Relaxed point defects in Ca2Bi10O17 (P1)

Each is one defect in a periodic cell, named by the atoms that it adds and removes. Nearby atoms may have rearranged, and its site needn't be the most stable one. Unless it was free, the lattice is the bulk crystal's, which may come from another functional.

One interstitial Si atom (Bi30Ca6O51Si, charge +2), loosely relaxed in r2SCAN+rVV10:
88
Lattice="9.9387 -5.7323 0.0359 2.6746 6.1172 9.3609 0.6345 -8.1273 9.5864" pbc="T T T"
O 7.72 -4.174 0.733
O 1.611 -1.289 0.948
O 9.878 -5.079 2.424
O 5.938 -3.005 2.709
Bi 7.724 -4.346 2.826
Bi 3.848 -4.27 2.991
Bi 1.617 -1.024 3.079
Bi 5.451 -1.029 3.205
O 8.787 -2.552 3.391
O 3.575 -1.792 3.724
Bi 5.448 -6.013 6.048
O 1.395 -1.046 6.011
O 8.675 -0.166 5.981
Bi 7.872 -2.478 6.058
O 6.092 -1.285 6.085
O 9.091 -8.017 6.234
Bi 1.03 -3.265 6.176
Bi 10.882 -1.375 6.219
Bi 3.001 0.563 6.192
Bi 9.5 -5.776 6.597
O 6.34 -3.988 6.564
Bi 6.915 0.937 6.6
Bi 7.229 -9.185 6.733
O 9.924 -11.005 6.802
Bi 4.486 -2.652 6.832
Bi 2.011 -6.718 6.906
O 11.175 -4.283 7.023
O 4.292 2.213 7.105
O 3.712 -5.325 7.178
O 6.564 -7.186 7.412
O 3.671 -0.694 7.714
O 8.653 -2.473 8.131
O 2.438 3.911 8.105
O 1.497 -3.298 8.261
O 9.356 -6.071 8.633
O 6.737 0.354 8.558
O 7.77 -9.464 8.722
O 5.039 -2.929 8.815
O 1.913 -6.708 8.983
Ca 10.819 -3.376 9.186
Bi 9.894 -10.406 9.364
Bi 7.232 -3.832 9.453
Bi 8.629 -0.424 9.516
Ca 12.211 0.234 9.533
Ca 7.551 -7.353 9.641
Ca 4.925 -0.786 9.625
Bi 11.28 -6.957 9.718
Ca 3.446 -4.345 9.703
Ca 6.433 -11.015 9.782
Bi 4.396 2.702 9.842
Bi 3.984 -7.845 9.874
O 5.248 -5.999 10.198
O 7.13 -1.81 10.229
O 2.61 0.984 10.184
O 9.64 -8.417 10.402
O 6.45 2.6 10.419
O 10.643 -1.375 10.543
O 9.164 -3.971 10.559
O 5.8 -8.846 10.708
O 1.496 -4.656 10.9
O 3.159 -1.978 10.914
O 6.716 -3.976 11.74
O 8.073 0.231 11.664
O 5.211 0.117 11.76
O 3.412 -7.375 11.932
O 7.821 -6.661 11.891
O 10.655 -6.34 11.883
O 4.091 2.64 12.04
O 3.817 -4.491 12.124
Bi 2.923 0.727 12.237
Bi 5.627 -5.734 12.291
Bi 9.044 -4.797 12.42
Bi 6.91 -1.575 12.381
Bi 9.573 -8.203 12.534
Bi 1.695 -5.715 12.633
Bi 10.774 -1.644 12.64
O 11.164 -3.687 12.764
Bi 3.643 -2.583 12.9
O 8.836 -2.198 13.314
O 11.595 -8.568 13.719
O 6.511 -1.49 15.005
O 3.643 -4.09 15.146
Bi 6.931 -3.541 15.332
Bi 10.882 -6.22 15.558
Si 4.3 -4.414 16.614
O 11.969 -7.615 16.728
O 9.24 -5.767 16.858
O 5.487 -3.337 16.958

One interstitial Si atom (Bi30Ca6O51Si, charge +4), loosely relaxed in r2SCAN+rVV10:
88
Lattice="9.9387 -5.7323 0.0359 2.6746 6.1172 9.3609 0.6345 -8.1273 9.5864" pbc="T T T"
O 7.465 -4.367 0.743
O 1.851 -1.155 0.909
O 9.783 -4.991 2.439
O 5.852 -2.944 2.475
Bi 3.774 -4.328 2.769
Bi 7.637 -4.247 2.868
Bi 1.707 -1.031 3.032
Bi 5.485 -0.992 3.085
O 3.645 -1.669 3.822
O 6.211 -1.331 5.637
Bi 8.072 -2.453 5.736
O 6.309 -3.909 5.829
O 8.486 -0.194 5.833
Bi 5.552 -6.214 6.143
Bi 2.816 0.732 6.089
O 8.858 -7.913 6.228
Bi 0.79 -3.247 6.162
Bi 4.595 -2.678 6.306
O 1.29 -1.038 6.443
O 3.832 2.75 6.495
O 9.253 -10.627 6.64
Bi 2.119 -6.503 6.616
Bi 6.66 0.724 6.583
Bi 1.959 4.065 6.634
Bi 7.338 -9.353 6.771
Bi 9.462 -5.641 6.82
O 3.957 -5.147 7.114
O 11.127 -4.186 7.334
O 4.156 -0.231 7.303
O 6.408 -7.353 7.687
O 8.073 -2.612 7.945
O 1.41 -3.475 8.191
O 5.321 -2.647 8.381
O 6.675 -0.357 8.397
O 1.833 -6.707 8.648
O 2.518 3.951 8.636
Si 6.781 -1.966 8.664
O 7.844 -9.661 8.752
O 9.13 -6.006 8.84
Bi 4.552 3.063 9.185
Bi 10.015 -10.487 9.391
Ca 3.521 -4.186 9.357
Ca 6.172 -10.932 9.626
Ca 7.604 -7.668 9.633
Ca 11.025 -3.325 9.584
Ca 4.536 -0.422 9.6
Ca 12.345 0.329 9.588
Bi 9.03 -0.068 9.701
Bi 3.986 -7.666 9.779
Bi 11.197 -6.911 9.852
Bi 7.423 -4.605 9.981
O 6.455 2.078 10.088
O 2.665 0.853 10.232
O 7.023 -2.081 10.256
O 5.111 -5.634 10.362
O 9.727 -8.527 10.483
O 5.688 -8.771 10.597
O 3.19 -2.171 10.582
O 1.824 -4.835 10.748
O 10.609 -1.194 10.666
O 9.248 -3.904 10.782
O 7.761 -6.257 11.453
O 5.152 0.005 11.797
O 8.162 0.12 11.761
O 10.769 -6.373 11.943
O 4.248 2.78 11.914
O 3.428 -7.265 11.959
O 6.82 -3.976 12.167
Bi 3.074 1.018 12.298
Bi 5.524 -5.729 12.415
Bi 6.904 -1.663 12.398
Bi 9.561 -8.203 12.612
Bi 1.758 -5.655 12.615
O 11.208 -3.448 12.619
Bi 9.2 -4.69 12.672
Bi 3.367 -2.368 12.713
O 9.282 -10.501 12.777
Bi 10.66 -1.443 12.796
O 3.907 -4.381 12.852
O 8.823 -2.342 13.299
O 11.436 -8.833 13.387
O 6.52 -1.547 15.361
Bi 6.005 -3.768 15.555
O 4.171 -2.642 15.671
Bi 10.698 -6.716 15.837
O 9.017 -6.062 16.948
O 11.502 -7.932 17.316
O 6.568 -3.82 17.586

One interstitial Si atom (Bi30Ca6O51Si), loosely relaxed in r2SCAN+rVV10:
88
Lattice="9.9387 -5.7323 0.0359 2.6746 6.1172 9.3609 0.6345 -8.1273 9.5864" pbc="T T T"
O 7.185 -4.282 0.763
O 1.789 -1.025 0.811
O 9.79 -5.151 2.403
Bi 7.526 -4.358 2.839
Bi 1.542 -0.915 2.992
Bi 3.748 -4.216 3.058
O 5.799 -3.085 3.244
Bi 5.645 -0.954 3.22
O 3.647 -1.395 3.869
Bi 3.43 0.712 4.846
O 1.316 -1.464 5.685
O 8.857 -8.181 5.865
Bi 0.775 -3.623 5.892
O 6.239 -1.332 6.034
Bi 5.621 -5.994 6.106
Bi 8.127 -2.388 6.078
O 8.568 -0.21 6.176
Bi 4.547 -2.599 6.511
Bi 9.732 -6.024 6.553
O 6.438 -3.954 6.569
Bi 6.751 0.884 6.633
Bi 2.172 -6.669 6.712
Bi 2.001 4.035 6.719
Bi 7.257 -9.226 6.827
O 3.654 -0.328 6.903
O 3.606 2.233 6.852
O 3.862 -5.244 7.103
O 6.628 -7.091 7.547
O 11.262 -4.656 7.561
Si 2.95 0.94 7.687
O 8.68 -2.513 8.109
O 9.482 -6.721 8.462
O 1.403 -3.338 8.512
O 4.877 -2.634 8.549
O 6.441 0.503 8.618
O 1.977 -6.787 8.745
O 2.332 3.835 8.748
O 7.811 -9.347 8.818
Bi 6.982 -3.669 9.203
O 3.292 0.881 9.259
Ca 3.426 -4.285 9.397
Ca 6.184 -10.803 9.549
Bi 9.886 -10.369 9.473
Ca 10.525 -3.256 9.501
Ca 12.205 0.3 9.532
Bi 4.614 2.995 9.456
Ca 7.615 -7.229 9.712
Bi 8.536 -0.097 9.684
Bi 3.994 -7.79 9.785
Bi 11.221 -7.185 9.796
Ca 4.894 -0.743 9.818
O 5.454 -5.322 10.127
O 8.75 -4.47 10.381
O 7.009 -1.842 10.432
O 6.517 2.693 10.544
O 9.634 -8.491 10.6
O 10.294 -1.093 10.604
O 5.824 -8.702 10.759
O 1.739 -4.863 10.785
O 3.303 -2.339 10.835
O 3.968 2.845 11.596
O 11.02 -3.552 11.818
O 7.953 0.37 11.776
O 3.434 -7.207 11.916
O 7.752 -6.615 12.033
O 10.622 -6.492 12.034
O 5.146 0.14 11.967
Bi 5.622 -5.592 12.229
Bi 2.998 1.022 12.318
Bi 9.026 -4.84 12.406
O 9.299 -10.661 12.464
Bi 6.97 -1.607 12.578
Bi 10.87 -1.609 12.589
Bi 11.521 -11.358 12.694
Bi 9.495 -8.249 12.727
O 6.815 -3.862 12.706
Bi 3.37 -2.456 12.907
O 3.869 -4.473 13.093
O 8.968 -2.054 13.331
O 11.417 -8.934 13.502
O 6.654 -1.667 15.482
Bi 10.781 -6.574 15.668
Bi 6.341 -3.765 15.72
O 4.405 -2.95 15.948
O 11.756 -4.623 16.182
O 9.121 -5.823 16.791
O 11.899 -7.737 16.992
O 6.938 -3.702 17.732

One interstitial Si atom (Bi30Ca6O51Si, charge +1, atomic moments summing to 0.7 μB), loosely relaxed in r2SCAN+rVV10:
88
Lattice="9.9387 -5.7323 0.0359 2.6746 6.1172 9.3609 0.6345 -8.1273 9.5864" pbc="T T T"
O 7.13 -4.29 0.76
O 1.769 -1.056 0.93
O 9.785 -5.147 2.422
Bi 7.51 -4.312 2.834
Bi 3.706 -4.262 3.085
Bi 1.528 -0.868 3.081
Bi 5.651 -0.971 3.219
O 5.763 -3.084 3.285
O 3.656 -1.315 3.928
Bi 3.448 0.784 4.885
O 8.921 -8.138 5.955
O 6.267 -1.321 6.048
Bi 5.591 -6.017 6.102
Bi 8.154 -2.366 6.051
O 1.418 -1.444 6.083
O 8.585 -0.19 6.124
Bi 0.834 -3.522 6.151
O 6.426 -3.969 6.485
Bi 4.588 -2.6 6.463
Bi 9.761 -5.935 6.627
Bi 6.765 0.893 6.621
Bi 1.958 4.036 6.741
O 9.107 -10.72 6.836
Bi 7.28 -9.229 6.807
O 3.753 -0.24 6.929
O 3.64 2.303 6.923
O 3.828 -5.276 7.089
O 6.611 -7.112 7.54
O 11.296 -4.58 7.572
Si 2.981 0.984 7.718
O 8.719 -2.499 8.063
O 1.288 -3.517 8.292
O 4.89 -2.66 8.505
O 9.433 -6.509 8.571
O 6.474 0.561 8.628
O 1.99 -6.95 8.728
O 7.783 -9.368 8.817
O 2.339 3.864 8.764
Bi 6.994 -3.681 9.165
Ca 3.441 -4.295 9.336
O 3.251 0.861 9.305
Ca 6.134 -10.82 9.529
Bi 9.791 -10.449 9.511
Ca 10.534 -3.233 9.517
Ca 12.18 0.285 9.559
Bi 4.604 2.99 9.553
Ca 7.58 -7.258 9.691
Ca 4.908 -0.76 9.743
Bi 8.521 -0.105 9.699
Bi 3.937 -7.833 9.791
Bi 11.237 -7.141 9.764
O 5.486 -5.267 10.092
O 6.958 -1.87 10.413
O 9.693 -8.501 10.502
O 8.722 -4.28 10.462
O 10.309 -1.08 10.618
O 6.517 2.7 10.598
O 1.746 -4.887 10.685
O 5.811 -8.724 10.772
O 3.273 -2.33 10.78
O 10.677 -6.444 11.836
O 11.092 -3.544 11.836
O 7.938 0.334 11.795
O 4.018 2.783 11.794
O 3.371 -7.194 11.945
O 5.114 0.103 11.903
O 7.811 -6.604 11.973
Bi 5.652 -5.641 12.18
O 9.256 -10.599 12.276
Bi 2.987 0.927 12.284
Bi 9.021 -4.796 12.428
Bi 9.546 -8.227 12.634
Bi 1.619 -5.614 12.587
Bi 6.965 -1.653 12.558
Bi 10.859 -1.597 12.59
O 6.809 -3.928 12.802
Bi 3.446 -2.51 12.855
O 3.852 -4.551 12.972
O 8.962 -2.165 13.258
O 11.463 -8.875 13.456
O 6.646 -1.734 15.502
Bi 10.797 -6.562 15.65
Bi 6.289 -3.83 15.736
O 4.355 -2.983 15.82
Bi 4.828 -0.641 16.056
O 9.128 -5.794 16.754
O 11.901 -7.721 16.992
O 6.801 -3.752 17.795

One interstitial Si atom (Bi30Ca6O51Si, charge +3, atomic moments summing to 0.7 μB), loosely relaxed in r2SCAN+rVV10:
88
Lattice="9.9387 -5.7323 0.0359 2.6746 6.1172 9.3609 0.6345 -8.1273 9.5864" pbc="T T T"
O 7.489 -4.377 0.743
O 1.822 -1.155 0.924
O 5.803 -2.958 2.431
O 9.773 -5.035 2.499
Bi 3.759 -4.353 2.755
Bi 7.59 -4.238 2.878
Bi 1.651 -1.074 3.065
Bi 5.49 -1.011 3.089
Bi 8.204 -7.458 3.478
O 3.683 -1.654 3.94
O 6.218 -1.308 5.643
Bi 8.066 -2.456 5.711
O 6.287 -3.885 5.795
O 8.506 -0.189 5.821
Bi 5.546 -6.181 6.113
Bi 0.762 -3.26 6.143
Bi 2.802 0.72 6.079
O 8.847 -7.925 6.262
Bi 4.568 -2.594 6.296
O 1.258 -1.041 6.357
O 3.828 2.731 6.519
O 9.212 -10.639 6.643
Bi 2.133 -6.518 6.62
Bi 6.718 0.742 6.582
Bi 1.953 4.073 6.63
Bi 7.296 -9.326 6.778
Bi 9.442 -5.645 6.835
O 3.931 -5.183 7.134
O 11.12 -4.219 7.349
O 4.101 -0.322 7.291
O 6.44 -7.311 7.652
O 8.093 -2.619 7.928
O 1.393 -3.48 8.17
O 5.345 -2.644 8.391
O 6.691 -0.362 8.384
O 1.808 -6.717 8.648
O 2.489 3.957 8.633
Si 6.809 -1.974 8.661
O 7.806 -9.66 8.757
O 9.146 -6.032 8.853
Bi 4.531 3.065 9.194
Ca 3.518 -4.183 9.334
Bi 9.992 -10.476 9.389
Ca 6.129 -10.931 9.609
Ca 7.582 -7.666 9.635
Ca 11.015 -3.318 9.598
Ca 4.557 -0.436 9.598
Ca 12.333 0.33 9.608
Bi 9.048 -0.086 9.721
Bi 3.949 -7.644 9.814
Bi 11.205 -6.912 9.839
Bi 7.418 -4.616 10.028
O 6.421 2.056 10.066
O 2.684 0.866 10.219
O 7.088 -2.059 10.252
O 5.083 -5.624 10.36
O 9.721 -8.513 10.473
O 5.647 -8.769 10.607
O 3.208 -2.187 10.569
O 1.807 -4.852 10.733
O 10.636 -1.179 10.692
O 9.259 -3.935 10.797
O 7.684 -6.284 11.453
O 8.156 0.176 11.718
O 5.175 -0.041 11.795
O 10.832 -6.387 11.919
O 4.269 2.75 11.912
O 3.405 -7.223 11.954
O 6.768 -3.955 12.147
Bi 3.059 0.99 12.294
Bi 5.517 -5.749 12.412
Bi 6.98 -1.665 12.41
Bi 9.568 -8.153 12.608
Bi 1.761 -5.658 12.612
O 11.215 -3.486 12.672
Bi 3.38 -2.379 12.7
O 9.217 -10.454 12.775
Bi 9.261 -4.552 12.752
O 3.884 -4.4 12.866
O 8.915 -2.359 13.28
O 11.439 -8.828 13.378
O 6.53 -1.578 15.362
Bi 6.008 -3.795 15.555
O 4.179 -2.669 15.668
Bi 10.74 -6.683 15.801
O 9.048 -6.045 16.92
O 11.554 -7.897 17.273
O 6.58 -3.855 17.585
